Relaxed structures: Im-3m Mo(100) on R-3c Al2O3(01-12)

5 cells of Mo(100) on 2 of Al2O3(01-12), with [012] along [20-2-1]; the film is strained by +2.7% and −4.6% in the plane and +0.8% along its normal. The learned potential PET-MAD placed the film on the substrate, for up to three pairs of terminations. DFT then relaxed up to 6 Å on each side of the interface, with the rest of the substrate held and the rest of the film rigid, and the same atoms of each slab alone.

The interface (Al40Mo40O60), relaxed in r2SCAN+rVV10:
140
Lattice="4.7491 5.1145 0 -4.7491 5.1145 0 0 0 43.2" pbc="T T F"
O -0.766 3.574 7.217
O -1.608 6.132 7.215
O 3.141 6.132 7.215
O -0.766 8.689 7.217
Al -2.239 2.68 7.624
Al -0.135 5.237 7.624
Al 4.614 5.237 7.624
Al -2.239 7.795 7.624
O 0.93 1.597 8.13
O -3.304 4.154 8.13
O 1.445 4.154 8.13
O 0.93 6.712 8.13
Al 0.019 3.032 8.906
Al -2.392 5.589 8.905
Al 2.357 5.589 8.905
Al 0.019 8.146 8.906
O -1.639 2.291 9.354
O -0.735 4.849 9.355
O 4.014 4.849 9.355
O -1.639 7.406 9.354
O 0.736 3.118 10.632
O -3.111 5.676 10.631
O 1.638 5.676 10.631
O 0.736 8.232 10.632
Al -0.001 4.905 11.018
Al -2.373 7.463 11.017
Al 2.376 7.462 11.017
Al -0.001 10.02 11.018
O -0.92 1.233 11.725
O -1.454 3.791 11.725
O 3.295 3.791 11.725
O -0.92 6.348 11.725
Al 0 2.676 12.433
Al -2.375 5.233 12.433
Al 2.375 5.233 12.433
Al 0 7.79 12.433
O 1.647 1.909 12.788
O -4.022 4.466 12.788
O 0.727 4.466 12.788
O 1.647 7.023 12.788
O -0.727 2.763 14.133
O -1.647 5.32 14.133
O 3.102 5.32 14.133
O -0.727 7.878 14.133
Al 0 4.553 14.489
Al -2.374 7.11 14.489
Al 2.374 7.11 14.489
Al 0 9.668 14.489
O 1.454 3.438 15.197
O -3.829 5.995 15.197
O 0.92 5.995 15.197
O 1.454 8.553 15.197
Al 0 2.323 15.905
Al -2.374 4.881 15.905
Al 2.374 4.881 15.905
Al 0 7.438 15.905
O -0.727 4.114 16.26
O -1.647 6.671 16.26
O 3.102 6.671 16.26
O -0.727 9.228 16.26
O 0.727 2.411 17.605
O -3.102 4.968 17.605
O 1.647 4.968 17.605
O 0.727 7.525 17.605
Al 0 4.201 17.96
Al -2.374 6.758 17.96
Al 2.374 6.758 17.96
Al 0 9.315 17.96
O -1.455 3.088 18.676
O -0.921 5.642 18.67
O 3.83 5.647 18.669
O -1.457 8.203 18.657
Al -0.002 1.975 19.387
Al -2.373 4.535 19.385
Al 2.368 4.524 19.373
Al -0.001 7.09 19.364
O 1.641 6.32 19.725
O 0.727 8.888 19.727
O 0.726 3.752 19.76
O -3.101 6.331 19.755
O -0.734 7.197 21.045
O -0.728 2.054 21.096
O -1.659 4.618 21.086
O 3.09 4.61 21.059
Al 2.365 6.39 21.42
Al -0.015 8.977 21.418
Al -0.024 3.846 21.472
Al -2.369 6.438 21.463
O 0.906 5.284 22.136
O 1.457 7.851 22.122
O -3.842 5.307 22.161
O 1.43 2.733 22.268
Al -2.408 4.254 22.844
Al 0.037 6.785 22.784
Al -0.105 1.594 22.896
Al 2.403 4.191 22.9
O 3.028 5.924 23.184
O -1.577 5.994 23.157
O -0.688 8.55 23.186
O -0.789 3.354 23.262
Mo 0.964 2.808 25.062
Mo 0.073 9.655 25.122
Mo 2.018 5.847 25.165
Mo -1.133 6.686 25.188
Mo -1.682 3.589 25.26
Mo -0.919 1.634 26.628
Mo 2.87 3.754 26.581
Mo 0.036 4.824 26.633
Mo -2.857 5.743 26.625
Mo 0.968 7.821 26.595
Mo 0.964 2.722 28.249
Mo -1.881 3.732 28.284
Mo 1.908 5.797 28.287
Mo -0.951 6.812 28.278
Mo 0.016 9.854 28.262
Mo -0.925 1.692 29.786
Mo 2.858 3.748 29.775
Mo 0.011 4.772 29.796
Mo -2.838 5.784 29.791
Mo 0.962 7.83 29.788
Mo 0.965 2.718 31.407
Mo -1.885 3.741 31.407
Mo 1.915 5.787 31.407
Mo -0.935 6.809 31.407
Mo 0.015 9.878 31.407
Mo -0.933 1.696 32.956
Mo 2.866 3.742 32.956
Mo 0.016 4.765 32.956
Mo -2.833 5.788 32.956
Mo 0.966 7.833 32.956
Mo 0.966 2.716 34.623
Mo -1.883 3.739 34.623
Mo 1.916 5.785 34.623
Mo -0.933 6.808 34.623
Mo 0.017 9.877 34.623
Mo -0.925 1.691 36.01
Mo 2.874 3.736 36.01
Mo 0.024 4.759 36.01
Mo -2.825 5.782 36.01
Mo 0.974 7.828 36.01

The strained slab of Im-3m Mo(100) alone (Mo40), relaxed in r2SCAN+rVV10:
40
Lattice="4.7491 5.1145 0 -4.7491 5.1145 0 0 0 24" pbc="T T F"
Mo -1.864 3.711 6.627
Mo 1.768 6.189 6.609
Mo -1.013 6.706 6.622
Mo -0.097 10.044 6.646
Mo 0.98 2.961 6.65
Mo -0.984 1.829 8.033
Mo 2.805 3.915 8.024
Mo -0.046 4.891 8.04
Mo -2.916 5.908 8.015
Mo 0.869 8.014 8.029
Mo 0.907 2.863 9.695
Mo -1.954 3.883 9.68
Mo 1.837 5.944 9.673
Mo -1.011 6.949 9.678
Mo -0.06 10.031 9.705
Mo -1.001 1.843 11.206
Mo 2.797 3.892 11.207
Mo -0.051 4.91 11.221
Mo -2.903 5.93 11.204
Mo 0.889 7.982 11.207
Mo 0.895 2.865 12.823
Mo -1.954 3.888 12.823
Mo 1.845 5.934 12.823
Mo -1.004 6.957 12.823
Mo -0.054 10.026 12.823
Mo -1.003 1.844 14.372
Mo 2.796 3.889 14.372
Mo -0.053 4.912 14.372
Mo -2.902 5.935 14.372
Mo 0.897 7.981 14.372
Mo 0.897 2.864 16.039
Mo -1.953 3.887 16.039
Mo 1.847 5.932 16.039
Mo -1.003 6.955 16.039
Mo -0.053 10.024 16.039
Mo -0.995 1.838 17.427
Mo 2.804 3.884 17.427
Mo -0.045 4.907 17.427
Mo -2.894 5.93 17.427
Mo 0.905 7.976 17.427
